Relaxed structures from a DFT study of the reaction SiH3CH3(g) → SiH2CH3* + H* (dissociative adsorption; SiH2CH3 goes to the P atom and H to the Si atom) at the two atoms of one dimer (bare Si and bare P) on clean Si(001)-2×1

They can include metastable forms and reference structures, such as a clean host or a free molecule. Learned potentials proposed many of the starting structures, and made any amorphous part.

A slab (CH38PSi112, net moment 1 μB), relaxed in r2SCAN+rVV10 with the first 64 atoms held:
152
Lattice="15.3748 0 0 0 15.3748 0 0 0 27.5" pbc="T T F"
H 1.922 0.789 6
H 5.766 0.789 6
H 9.609 0.789 6
H 13.453 0.789 6
H 1.922 3.055 6
H 5.766 3.055 6
H 9.609 3.055 6
H 13.453 3.055 6
H 1.922 4.633 6
H 5.766 4.633 6
H 9.609 4.633 6
H 13.453 4.633 6
H 1.922 6.899 6
H 5.766 6.899 6
H 9.609 6.899 6
H 13.453 6.899 6
H 1.922 8.476 6
H 5.766 8.476 6
H 9.609 8.476 6
H 13.453 8.476 6
H 1.922 10.742 6
H 5.766 10.742 6
H 9.609 10.742 6
H 13.453 10.742 6
H 1.922 12.32 6
H 5.766 12.32 6
H 9.609 12.32 6
H 13.453 12.32 6
H 1.922 14.586 6
H 5.766 14.586 6
H 9.609 14.586 6
H 13.453 14.586 6
Si 1.922 1.922 6.968
Si 5.766 1.922 6.968
Si 9.609 1.922 6.968
Si 13.453 1.922 6.968
Si 1.922 5.766 6.968
Si 5.766 5.766 6.968
Si 9.609 5.766 6.968
Si 13.453 5.766 6.968
Si 1.922 9.609 6.968
Si 5.766 9.609 6.968
Si 9.609 9.609 6.968
Si 13.453 9.609 6.968
Si 1.922 13.453 6.968
Si 5.766 13.453 6.968
Si 9.609 13.453 6.968
Si 13.453 13.453 6.968
Si 0 1.922 8.327
Si 3.844 1.922 8.327
Si 7.687 1.922 8.327
Si 11.531 1.922 8.327
Si 0 5.766 8.327
Si 3.844 5.766 8.327
Si 7.687 5.766 8.327
Si 11.531 5.766 8.327
Si 0 9.609 8.327
Si 3.844 9.609 8.327
Si 7.687 9.609 8.327
Si 11.531 9.609 8.327
Si 0 13.453 8.327
Si 3.844 13.453 8.327
Si 7.687 13.453 8.327
Si 11.531 13.453 8.327
Si 3.865 0 9.693
Si 7.637 0 9.694
Si 11.548 0 9.691
Si 15.318 0 9.686
Si 3.896 3.843 9.683
Si 7.664 3.841 9.682
Si 11.584 3.845 9.688
Si 15.347 3.845 9.687
Si 3.857 7.687 9.682
Si 7.629 7.687 9.67
Si 11.569 7.687 9.668
Si 15.323 7.688 9.675
Si 3.896 11.532 9.682
Si 7.664 11.533 9.681
Si 11.586 11.53 9.686
Si 15.348 11.529 9.689
Si 1.941 3.84 10.943
Si 9.623 3.827 10.948
Si 1.895 7.689 10.946
Si 9.595 7.686 10.901
Si 1.942 11.536 10.944
Si 9.624 11.547 10.945
Si 1.897 0.001 10.953
Si 9.588 -0.001 10.97
Si 13.43 0 11.144
Si 5.789 3.831 11.136
Si 5.745 7.687 11.125
Si 13.443 7.688 11.128
Si 5.788 11.544 11.135
Si 5.747 0.001 11.152
Si 13.469 3.848 11.153
Si 13.469 11.526 11.153
Si 9.639 5.774 12.217
Si 9.641 9.6 12.214
Si 1.925 1.925 12.277
Si 9.621 1.922 12.302
Si 1.91 5.762 12.261
Si 1.913 9.614 12.264
Si 1.928 13.452 12.277
Si 9.623 13.451 12.3
Si 5.735 5.768 12.524
Si 5.733 9.607 12.521
Si 5.771 1.925 12.566
Si 13.461 1.921 12.553
Si 13.449 5.785 12.552
Si 13.449 9.59 12.555
Si 5.771 13.451 12.563
Si 13.46 13.452 12.555
Si 7.795 5.73 13.729
Si 7.794 9.643 13.721
Si 0.11 1.819 13.808
Si 7.801 1.814 13.823
Si 3.739 2.032 13.807
Si 11.446 2.034 13.817
Si 3.72 5.652 13.792
Si 11.385 5.767 13.759
Si 0.104 5.87 13.804
Si 0.105 9.507 13.805
Si 11.384 9.607 13.761
Si 3.723 9.723 13.796
Si 3.742 13.346 13.81
Si 11.445 13.333 13.819
Si 0.112 13.558 13.806
Si 7.8 13.561 13.821
Si 2.865 0.001 14.539
Si 0.986 3.845 14.542
Si 2.847 7.689 14.507
Si 0.988 11.532 14.542
Si 8.75 3.796 14.579
Si 8.722 7.689 14.617
Si 8.749 11.578 14.57
Si 10.586 15.372 14.576
P 10.953 7.686 15.007
Si 10.975 3.916 15.223
Si 10.969 11.455 15.228
Si 0.641 0 15.257
Si 3.216 3.848 15.269
Si 0.639 7.688 15.253
Si 3.217 11.53 15.27
Si 8.353 15.373 15.25
H 5.423 6.815 16.205
H 8.298 7.736 16.331
H 5.44 8.583 16.383
C 5.619 7.636 16.898
Si 7.347 7.551 17.546
H 4.903 7.559 17.721
H 7.748 6.237 18.09
H 7.74 8.672 18.425

A slab (CH38PSi112, net moment 1 μB), relaxed in r2SCAN+rVV10 with the first 64 atoms held:
152
Lattice="15.3748 0 0 0 15.3748 0 0 0 27.5" pbc="T T F"
H 1.922 0.789 6
H 5.766 0.789 6
H 9.609 0.789 6
H 13.453 0.789 6
H 1.922 3.055 6
H 5.766 3.055 6
H 9.609 3.055 6
H 13.453 3.055 6
H 1.922 4.633 6
H 5.766 4.633 6
H 9.609 4.633 6
H 13.453 4.633 6
H 1.922 6.899 6
H 5.766 6.899 6
H 9.609 6.899 6
H 13.453 6.899 6
H 1.922 8.476 6
H 5.766 8.476 6
H 9.609 8.476 6
H 13.453 8.476 6
H 1.922 10.742 6
H 5.766 10.742 6
H 9.609 10.742 6
H 13.453 10.742 6
H 1.922 12.32 6
H 5.766 12.32 6
H 9.609 12.32 6
H 13.453 12.32 6
H 1.922 14.586 6
H 5.766 14.586 6
H 9.609 14.586 6
H 13.453 14.586 6
Si 1.922 1.922 6.968
Si 5.766 1.922 6.968
Si 9.609 1.922 6.968
Si 13.453 1.922 6.968
Si 1.922 5.766 6.968
Si 5.766 5.766 6.968
Si 9.609 5.766 6.968
Si 13.453 5.766 6.968
Si 1.922 9.609 6.968
Si 5.766 9.609 6.968
Si 9.609 9.609 6.968
Si 13.453 9.609 6.968
Si 1.922 13.453 6.968
Si 5.766 13.453 6.968
Si 9.609 13.453 6.968
Si 13.453 13.453 6.968
Si 0 1.922 8.327
Si 3.844 1.922 8.327
Si 7.687 1.922 8.327
Si 11.531 1.922 8.327
Si 0 5.766 8.327
Si 3.844 5.766 8.327
Si 7.687 5.766 8.327
Si 11.531 5.766 8.327
Si 0 9.609 8.327
Si 3.844 9.609 8.327
Si 7.687 9.609 8.327
Si 11.531 9.609 8.327
Si 0 13.453 8.327
Si 3.844 13.453 8.327
Si 7.687 13.453 8.327
Si 11.531 13.453 8.327
Si 3.865 0 9.692
Si 7.637 0 9.693
Si 11.548 0 9.692
Si 15.319 0 9.686
Si 3.895 3.843 9.682
Si 7.664 3.841 9.682
Si 11.585 3.845 9.688
Si 15.346 3.845 9.687
Si 3.855 7.687 9.681
Si 7.628 7.688 9.669
Si 11.57 7.687 9.668
Si 15.324 7.688 9.675
Si 3.895 11.532 9.682
Si 7.665 11.533 9.682
Si 11.588 11.53 9.686
Si 15.35 11.529 9.69
Si 1.94 3.838 10.942
Si 9.623 3.827 10.948
Si 1.895 7.689 10.948
Si 9.595 7.687 10.898
Si 1.943 11.534 10.948
Si 9.626 11.549 10.944
Si 1.897 0 10.953
Si 9.588 0 10.97
Si 13.43 0 11.145
Si 5.788 3.831 11.134
Si 5.744 7.688 11.123
Si 13.444 7.688 11.129
Si 5.788 11.544 11.134
Si 5.747 0 11.151
Si 13.468 3.848 11.153
Si 13.47 11.526 11.154
Si 9.639 5.776 12.214
Si 9.643 9.601 12.21
Si 1.929 1.924 12.276
Si 9.622 1.923 12.302
Si 1.909 5.76 12.258
Si 1.916 9.612 12.27
Si 1.929 13.452 12.278
Si 9.623 13.452 12.301
Si 5.732 5.769 12.52
Si 5.732 9.607 12.52
Si 5.769 1.924 12.562
Si 13.462 1.922 12.555
Si 13.449 5.784 12.553
Si 13.451 9.59 12.556
Si 5.77 13.451 12.562
Si 13.461 13.453 12.555
Si 7.793 5.735 13.723
Si 7.795 9.645 13.712
Si 0.114 1.817 13.805
Si 7.798 1.811 13.821
Si 3.741 2.031 13.808
Si 11.445 2.035 13.818
Si 3.717 5.651 13.788
Si 11.384 5.767 13.759
Si 0.106 5.867 13.802
Si 0.106 9.507 13.807
Si 11.384 9.605 13.76
Si 3.728 9.723 13.805
Si 3.742 13.348 13.81
Si 11.446 13.336 13.819
Si 0.114 13.559 13.805
Si 7.798 13.561 13.822
Si 2.866 0.002 14.539
Si 0.988 3.842 14.54
Si 2.85 7.688 14.508
Si 0.985 11.533 14.544
Si 8.749 3.794 14.564
Si 8.721 7.693 14.617
Si 8.752 11.579 14.565
Si 10.584 15.373 14.578
P 10.951 7.685 15.009
Si 10.967 3.917 15.222
Si 10.971 11.455 15.225
Si 0.642 0 15.258
Si 8.349 -0.001 15.252
Si 3.218 3.848 15.268
Si 0.64 7.685 15.251
Si 3.215 11.534 15.271
H 5.482 6.739 16.004
H 8.264 7.851 16.311
H 5.383 8.314 16.816
C 5.672 7.268 16.941
Si 7.449 7.125 17.425
H 7.996 5.753 17.45
H 5.032 6.823 17.707
H 7.838 7.907 18.619

A slab (CH38PSi112, net moment 1 μB), relaxed in r2SCAN+rVV10 with the first 64 atoms held:
152
Lattice="15.3748 0 0 0 15.3748 0 0 0 27.5" pbc="T T F"
H 1.922 0.789 6
H 5.766 0.789 6
H 9.609 0.789 6
H 13.453 0.789 6
H 1.922 3.055 6
H 5.766 3.055 6
H 9.609 3.055 6
H 13.453 3.055 6
H 1.922 4.633 6
H 5.766 4.633 6
H 9.609 4.633 6
H 13.453 4.633 6
H 1.922 6.899 6
H 5.766 6.899 6
H 9.609 6.899 6
H 13.453 6.899 6
H 1.922 8.476 6
H 5.766 8.476 6
H 9.609 8.476 6
H 13.453 8.476 6
H 1.922 10.742 6
H 5.766 10.742 6
H 9.609 10.742 6
H 13.453 10.742 6
H 1.922 12.32 6
H 5.766 12.32 6
H 9.609 12.32 6
H 13.453 12.32 6
H 1.922 14.586 6
H 5.766 14.586 6
H 9.609 14.586 6
H 13.453 14.586 6
Si 1.922 1.922 6.968
Si 5.766 1.922 6.968
Si 9.609 1.922 6.968
Si 13.453 1.922 6.968
Si 1.922 5.766 6.968
Si 5.766 5.766 6.968
Si 9.609 5.766 6.968
Si 13.453 5.766 6.968
Si 1.922 9.609 6.968
Si 5.766 9.609 6.968
Si 9.609 9.609 6.968
Si 13.453 9.609 6.968
Si 1.922 13.453 6.968
Si 5.766 13.453 6.968
Si 9.609 13.453 6.968
Si 13.453 13.453 6.968
Si 0 1.922 8.327
Si 3.844 1.922 8.327
Si 7.687 1.922 8.327
Si 11.531 1.922 8.327
Si 0 5.766 8.327
Si 3.844 5.766 8.327
Si 7.687 5.766 8.327
Si 11.531 5.766 8.327
Si 0 9.609 8.327
Si 3.844 9.609 8.327
Si 7.687 9.609 8.327
Si 11.531 9.609 8.327
Si 0 13.453 8.327
Si 3.844 13.453 8.327
Si 7.687 13.453 8.327
Si 11.531 13.453 8.327
Si 3.866 0 9.691
Si 7.639 0 9.694
Si 11.547 0 9.692
Si 15.316 0 9.684
Si 3.895 3.842 9.68
Si 7.665 3.841 9.681
Si 11.586 3.844 9.687
Si 15.347 3.847 9.691
Si 3.855 7.687 9.682
Si 7.628 7.688 9.67
Si 11.571 7.687 9.667
Si 15.324 7.687 9.677
Si 3.896 11.532 9.681
Si 7.665 11.533 9.681
Si 11.586 11.53 9.686
Si 15.348 11.528 9.691
Si 1.896 0 10.948
Si 1.943 3.843 10.945
Si 9.624 3.826 10.945
Si 9.597 7.688 10.898
Si 1.944 11.533 10.946
Si 9.625 11.549 10.944
Si 9.589 0.002 10.974
Si 1.895 7.688 10.95
Si 13.428 0.002 11.143
Si 5.787 3.83 11.131
Si 5.743 7.688 11.124
Si 13.443 7.688 11.13
Si 5.787 11.543 11.133
Si 5.748 0 11.15
Si 13.467 3.85 11.156
Si 13.468 11.525 11.156
Si 9.64 5.774 12.208
Si 9.64 9.601 12.208
Si 1.929 1.923 12.272
Si 9.623 1.925 12.304
Si 1.916 5.763 12.27
Si 1.917 9.612 12.271
Si 1.927 13.452 12.274
Si 9.623 13.451 12.302
Si 5.73 5.765 12.518
Si 5.732 9.608 12.521
Si 5.771 1.924 12.561
Si 13.459 1.922 12.556
Si 13.444 5.788 12.559
Si 13.446 9.588 12.559
Si 5.77 13.45 12.56
Si 13.46 13.455 12.553
Si 7.792 5.722 13.705
Si 7.796 9.643 13.708
Si 0.113 1.814 13.802
Si 7.799 1.814 13.822
Si 3.741 2.028 13.806
Si 11.444 2.041 13.822
Si 3.728 5.651 13.807
Si 11.375 5.769 13.764
Si 0.103 5.869 13.807
Si 0.104 9.504 13.807
Si 11.376 9.606 13.762
Si 3.728 9.723 13.809
Si 3.74 13.345 13.807
Si 11.445 13.344 13.816
Si 0.111 13.56 13.804
Si 7.798 13.558 13.818
Si 2.864 0 14.538
Si 0.987 3.841 14.538
Si 2.861 7.687 14.53
Si 0.985 11.533 14.542
Si 10.586 0.004 14.579
Si 8.743 3.796 14.573
Si 8.698 7.682 14.609
Si 8.742 11.577 14.568
P 10.927 7.688 15.011
Si 10.965 3.922 15.23
Si 10.969 11.463 15.219
Si 8.351 15.372 15.245
Si 0.64 0 15.259
Si 3.213 3.839 15.269
Si 0.643 7.686 15.254
Si 3.213 11.536 15.272
H 8.095 7.534 16.258
H 6.677 9.295 17.04
Si 7.709 8.357 17.532
H 9.673 9.847 17.515
C 9.238 9.129 18.215
H 7.119 7.29 18.372
H 9.988 8.369 18.436
H 8.995 9.658 19.14
